Relaxed surfaces of Mg2NbTiNO5 (P1)

Miller indices refer to the conventional cell with roughly a = 5.6 Å, b = 5.5 Å, c = 5.6 Å, alpha = 55.5°, beta = 54.7°, gamma = 55.7°. A slab's termination, or an adsorbate's site, needn't be the most stable one. Unless it was free, the lattice is the bulk crystal's, which may come from another functional.

A (111) slab (6 Mg, 3 N, 3 Nb, 15 O and 3 Ti atoms), relaxed in r2SCAN with the first 10 atoms held:
30
Lattice="5.1164 0 0 -2.5446 4.4929 0 0 0 28.2241" pbc="T T F"
Mg 2.606 1.913 12.078
O 1.655 0.307 12.95
N -0.586 1.821 13.004
O 1.798 3.564 13.022
Ti 0.04 3.372 13.761
Nb 0.028 0.516 14.38
O 0.83 2.041 15.245
O -1.417 3.54 15.214
O 3.491 0.312 15.285
Mg 2.672 2.001 16.146
Mg 0.017 0.312 7.949
N 1.96 0.265 8.289
O 1.683 3.179 8.306
O -0.825 1.95 8.377
Ti 2.565 1.774 9.156
Nb 0.006 3.403 9.549
O 3.378 0.407 10.535
O 1.106 1.921 10.539
O -1.623 3.21 10.578
Mg 0.089 0.385 11.452
Mg 0.082 3.505 16.706
O 1.822 0.62 17.743
O -0.836 1.926 17.675
N 1.952 3.433 17.73
Ti 0.053 0.461 18.53
Nb 2.623 2.081 19.063
O 3.697 0.667 19.896
O -1.717 3.584 19.935
O 1.022 1.862 20.009
Mg 0.163 3.558 20.083

A (211) slab (8 Mg, 4 N, 4 Nb, 20 O and 4 Ti atoms), relaxed in r2SCAN with the first 18 atoms held:
40
Lattice="5.1768 0 0 0.0464 7.5239 0 0 0 25.6953" pbc="T T F"
O 0.763 3.264 10.991
O 4.399 6.933 10.98
Mg 0.056 1.237 11.284
Ti 5.162 4.955 11.302
Mg 2.629 2.742 11.691
Nb 2.678 6.442 11.696
N 3.505 4.661 12.036
O 1.902 0.755 12.092
O 1.025 5.613 12.772
O 4.174 1.912 12.923
O 1.718 2.882 13.747
O 3.305 6.737 13.758
Ti 2.481 0.904 14.069
Mg 2.598 4.71 14.051
Nb 5.173 2.392 14.462
Mg 5.171 6.215 14.458
N 0.823 0.61 14.802
O 4.444 4.228 14.859
O 4.11 2.517 7.557
O 1.747 3.741 8.115
O 3.447 7.223 8.227
Ti 2.851 1.409 8.554
Mg 2.83 5.299 8.643
Nb 0.222 2.984 8.825
N 1.019 1.202 9.084
Mg 0.051 6.884 9.104
O 4.609 4.865 9.314
O 3.677 2.031 10.075
O 1.668 6.014 10.138
O 3.512 1.561 15.521
O 1.566 5.408 15.625
O 0.526 2.627 16.579
O 4.265 6.345 16.573
Mg 0.064 0.543 16.746
Ti 4.917 4.43 16.902
Mg 2.406 2.225 17.088
Nb 2.364 5.84 17.252
O 1.913 0.225 17.578
N 3.309 4.072 17.606
O 0.892 5.131 18.212

A (112) slab (8 Mg, 4 N, 4 Nb, 20 O and 4 Ti atoms), relaxed in r2SCAN with the first 18 atoms held:
40
Lattice="5.1634 0 0 0.0058 7.505 0 0 0 25.7102" pbc="T T F"
O 4.483 1.667 10.881
O 0.94 5.352 10.923
Nb 0.303 3.585 11.178
Mg 0.254 7.363 11.212
Ti 2.783 2.091 11.58
Mg 2.813 5.797 11.67
O 2.082 0.361 12.017
O 3.647 3.924 11.974
O 1.235 2.994 12.758
N 4.389 6.669 12.952
O 3.582 1.876 13.704
O 1.968 5.696 13.662
Nb 2.945 0.108 13.959
Mg 2.896 3.886 13.992
Ti 0.267 6.12 14.361
Mg 0.292 2.32 14.451
O 1.125 0.448 14.755
O 4.73 4.389 14.798
N 4.259 6.136 7.403
O 3.397 1.366 8.111
O 1.896 5.131 8.134
Nb 2.938 7.011 8.386
Mg 2.841 3.397 8.585
Ti 0.203 5.596 8.735
Mg 0.043 1.692 8.992
O 0.992 7.425 9.086
O 4.68 3.782 9.171
O 3.795 6.484 9.987
N 1.733 2.618 10.157
O 3.885 7.044 15.525
N 1.838 3.157 15.707
O 4.596 2.213 16.557
O 0.945 5.969 16.595
Mg 0.514 0.518 16.669
Nb 0.34 4.104 16.852
Mg 2.83 6.332 17.099
Ti 2.767 2.603 17.169
O 2.296 0.804 17.499
O 3.745 4.566 17.491
O 1.391 3.5 18.237

A (011) slab (6 Mg, 3 N, 3 Nb, 15 O and 3 Ti atoms), relaxed in r2SCAN with the first 10 atoms held:
30
Lattice="5.1768 0 0 0.1397 5.5636 0 0 0 24.644" pbc="T T F"
O 1.949 1.62 11.132
N 1.009 4.473 11.269
Mg 0.103 2.473 11.527
Ti 2.667 5.233 11.485
O 3.707 3.839 12.293
O 4.221 0.913 12.369
Nb 0.182 4.996 13.006
Mg 2.675 2.225 13.067
O 1.764 0.195 13.419
O 0.809 2.975 13.512
O 4.566 3.944 7.469
N 3.544 1.284 7.57
Ti 5.028 2.249 7.923
Mg 2.87 4.85 7.85
O 1.071 0.669 8.459
O 1.707 3.336 8.573
Nb 2.593 1.761 9.195
Mg 0.179 4.696 9.291
O 4.399 2.52 9.705
O 3.457 5.335 9.793
O 4.603 4.806 14.851
N 3.575 2.127 14.955
Ti 0.162 2.872 15.274
Mg 2.702 5.49 15.308
O 1.03 1.388 16.079
O 1.623 4 16.214
Nb 2.896 2.404 16.65
Mg 5.219 5.323 16.74
O 4.381 3.438 17.124
O 3.358 0.664 17.239
